Relaxed structures: Al3PO7

One point defect at a time was put into Al3PO7: O vacancy (3-fold site); H interstitial. The perfect cell has 33 atoms. Its lattice was held, and the atoms relaxed.

Al3PO7 (R3m), relaxed in OFR2 (VASP):
{"group": "R3m", "cell": {"a": 7.71, "c": 6.515}, "sites": [["Al", "9b", 0.2062, 0.4124, 0.6678], ["O", "3a", 0, 0, 0.1722], ["O", "9b", 0.0789, 0.5395, 0.562], ["O", "9b", 0.1097, 0.2194, 0.4774], ["P", "3a", 0, 0, 0.4176]]}

A neutral O vacancy (3-fold site) in Al3PO7 (R3m), 33-atom cell, relaxed in r2SCAN (VASP):
32
Lattice="0 0 6.5012 7.6934 0 0 -3.8467 6.6627 0" pbc="T T T"
Al 0.004 1.69 0.003
Al 2.386 5.815 0.003
O 1.469 0.83 0.684
O 6.219 0.851 0.678
O 3.862 4.976 0.684
O 3.839 2.226 1.042
O 0.026 2.977 1.237
O -1.222 5.147 1.17
O 1.282 5.151 1.237
P 0.02 4.431 1.619
Al 2.379 1.372 2.164
Al 5.315 1.373 2.173
Al 3.848 3.916 2.164
O 3.845 0.523 2.855
O 2.378 3.069 2.864
O 5.316 3.071 2.855
O -0.015 4.45 3.206
O 1.276 0.708 3.401
O 6.458 0.713 3.364
O 3.872 5.203 3.401
P -3.838 6.658 3.786
Al 1.455 3.602 4.34
Al -1.489 3.65 4.352
Al -0.059 6.127 4.352
O -0.021 2.766 5.029
O 1.441 5.298 5.029
O 0.001 0 5.365
O 3.827 0.783 5.552
O 2.573 2.956 5.568
O 5.083 2.957 5.552
P 3.829 2.231 5.962
Al -2.343 5.794 6.444

A neutral O vacancy (3-fold site) in Al3PO7 (R3m), 33-atom cell, relaxed in PBEsol (VASP):
32
Lattice="0 0 6.5285 7.7146 0 0 -3.8573 6.681 0" pbc="T T T"
O 1.472 0.829 0.686
O 6.232 0.856 0.671
O 3.875 4.992 0.686
O 3.846 2.234 1.052
O -1.226 5.162 1.176
O 0.032 2.973 1.251
O 1.299 5.167 1.251
P 0.025 4.44 1.623
Al 2.385 1.376 2.168
Al 5.333 1.375 2.174
Al 3.858 3.927 2.168
O 3.859 0.525 2.862
O 2.385 3.077 2.877
O 5.332 3.076 2.862
O -0.014 4.462 3.223
O 1.299 0.707 3.431
O 6.479 0.713 3.372
O 3.894 5.202 3.431
P -3.842 6.672 3.802
Al 1.453 3.615 4.353
Al -1.501 3.664 4.364
Al -0.066 6.149 4.364
O -0.028 2.776 5.047
O 1.439 5.317 5.047
O -0.001 0 5.393
O 3.827 0.782 5.581
O 2.562 2.975 5.605
O 5.094 2.976 5.581
P 3.831 2.242 5.987
Al 0.005 1.694 6.525
Al -2.345 5.808 6.463
Al 2.393 5.83 6.525

A neutral O vacancy (3-fold site) in Al3PO7 (R3m), 33-atom cell, relaxed in OFR2 (VASP):
32
Lattice="0 0 6.515 7.7095 0 0 -3.8548 6.6767 0" pbc="T T T"
O 1.475 0.828 0.678
O 6.23 0.854 0.675
O 3.875 4.985 0.678
O 3.846 2.23 1.053
O -1.232 5.162 1.18
O 0.031 2.966 1.253
O 1.302 5.167 1.253
P 0.024 4.437 1.616
Al 2.382 1.376 2.16
Al 5.322 1.379 2.169
Al 3.855 3.926 2.16
O 3.851 0.523 2.857
O 2.383 3.075 2.867
O 5.327 3.08 2.857
O -0.015 4.46 3.222
O 1.289 0.717 3.419
O 6.456 0.724 3.381
O 3.879 5.202 3.419
P -3.85 6.674 3.788
Al 1.456 3.611 4.343
Al -1.493 3.662 4.354
Al -0.063 6.139 4.354
O -0.023 2.773 5.038
O 1.442 5.31 5.038
O 7.708 0.001 5.384
O 3.835 0.771 5.575
O 2.565 2.97 5.592
O 5.105 2.97 5.575
P 3.836 2.236 5.97
Al -2.34 5.802 6.44
Al 0.006 1.689 6.511
Al 2.394 5.827 6.511

A neutral O vacancy (3-fold site) in Al3PO7 (R3m), 33-atom cell, relaxed in LDA (SIESTA):
32
Lattice="0 0 6.4847 7.6306 0 0 -3.8153 6.6083 0" pbc="T T T"
O 1.463 0.811 0.667
O 6.159 0.85 0.659
O 3.844 4.936 0.667
O 3.803 2.21 1.058
O -1.211 5.105 1.17
O 0.049 2.911 1.272
O 1.319 5.11 1.272
P 0.037 4.384 1.615
Al 2.351 1.36 2.137
Al 5.268 1.364 2.144
Al 3.813 3.893 2.137
O 3.81 0.513 2.833
O 5.276 3.052 2.833
O 2.36 3.043 2.858
O -0.016 4.415 3.216
O 1.295 0.711 3.424
O 6.383 0.72 3.366
O 3.847 5.132 3.424
P -3.81 6.605 3.774
Al -1.492 3.637 4.324
Al 1.438 3.575 4.314
Al -0.08 6.082 4.324
O -0.033 2.748 5.012
O 1.419 5.263 5.012
O 7.626 0.003 5.365
O 3.782 0.758 5.559
O 2.512 2.955 5.595
O 5.049 2.954 5.559
P 3.785 2.22 5.949
Al -2.296 5.731 6.378
Al 0.008 1.673 6.469
Al 2.37 5.764 6.469

A neutral H interstitial in Al3PO7 (R3m), 33-atom cell, relaxed in r2SCAN (VASP):
34
Lattice="0 0 6.5012 7.6934 0 0 -3.8467 6.6627 0" pbc="T T T"
Al 2.285 5.813 0.02
O 1.446 0.874 0.603
O 6.148 0.835 0.722
O 3.749 4.987 0.73
O 3.812 2.255 1.049
O -0.076 2.978 1.224
O -1.353 5.152 1.22
O 1.164 5.168 1.223
P -0.083 4.437 1.618
Al 2.332 1.399 2.232
Al 5.247 1.386 2.196
Al 3.782 3.925 2.201
O 3.775 0.538 2.855
O 2.314 3.077 2.864
O 5.241 3.072 2.893
O -0.063 4.452 3.195
O 1.122 0.701 3.298
O 6.318 0.71 3.441
O 3.743 5.188 3.449
P 3.742 6.651 3.794
Al -1.48 3.639 4.298
Al 1.439 3.626 4.344
Al -0.031 6.181 4.342
O -0.029 2.769 4.993
O -1.504 5.335 4.988
O 1.392 5.302 5.036
O 7.625 0.011 5.384
O 3.886 0.862 5.537
O 2.63 3.027 5.55
O 5.171 3.055 5.662
P 3.892 2.31 5.967
H 1.994 1.176 6.315
Al -0.215 1.748 6.452
Al -2.483 5.661 6.452

A neutral H interstitial in Al3PO7 (R3m), 33-atom cell, relaxed in PBEsol (VASP):
34
Lattice="0 0 6.5285 7.7146 0 0 -3.8573 6.681 0" pbc="T T T"
Al 2.292 5.836 0.016
O 1.507 0.828 0.582
O 6.167 0.858 0.692
O 3.753 5.02 0.76
O 3.804 2.288 1.055
O -1.348 5.101 1.205
O 1.186 5.191 1.243
O 0.005 2.936 1.253
P -0.056 4.416 1.618
Al 2.328 1.417 2.232
Al 5.267 1.397 2.18
Al 3.786 3.938 2.222
O 3.786 0.551 2.845
O 2.324 3.083 2.909
O 5.262 3.085 2.887
O -0.054 4.459 3.21
O 1.14 0.684 3.311
O 6.334 0.734 3.455
O 3.726 5.187 3.492
P 3.748 6.669 3.81
Al -1.483 3.638 4.302
Al -0.063 6.23 4.344
Al 1.424 3.685 4.361
O -0.029 2.779 5.014
O -1.518 5.344 4.985
O 1.364 5.379 5.056
O 7.656 0.009 5.411
O 3.695 0.914 5.562
O 2.575 3.152 5.644
O 5.154 3.093 5.673
P 3.843 2.385 5.986
H 2.212 0.975 6.384
Al -0.151 1.728 6.466
Al -2.493 5.609 6.469

A neutral H interstitial in Al3PO7 (R3m), 33-atom cell, relaxed in OFR2 (VASP):
34
Lattice="0 0 6.515 7.7095 0 0 -3.8548 6.6767 0" pbc="T T T"
Al 2.29 5.829 0.013
O 1.461 0.87 0.59
O 6.162 0.841 0.713
O 3.754 5.002 0.732
O 3.816 2.264 1.059
O -0.058 2.961 1.243
O -1.366 5.166 1.232
O 1.185 5.19 1.243
P -0.078 4.443 1.612
Al 2.342 1.408 2.224
Al 5.259 1.395 2.189
Al 3.79 3.934 2.201
O 3.785 0.541 2.852
O 2.319 3.083 2.871
O 5.257 3.084 2.889
O -0.058 4.464 3.209
O 1.136 0.699 3.3
O 6.315 0.727 3.468
O 3.736 5.178 3.479
P 3.745 6.663 3.794
Al -1.481 3.644 4.299
Al 1.439 3.646 4.344
Al -0.036 6.196 4.339
O -0.026 2.77 4.992
O -1.513 5.346 4.985
O 1.393 5.327 5.041
O 7.651 0.014 5.403
O 3.83 0.845 5.577
O 2.597 3.052 5.598
O 5.198 3.071 5.694
P 3.89 2.326 5.966
H 2.062 1.144 6.337
Al -0.207 1.75 6.453
Al -2.492 5.655 6.454
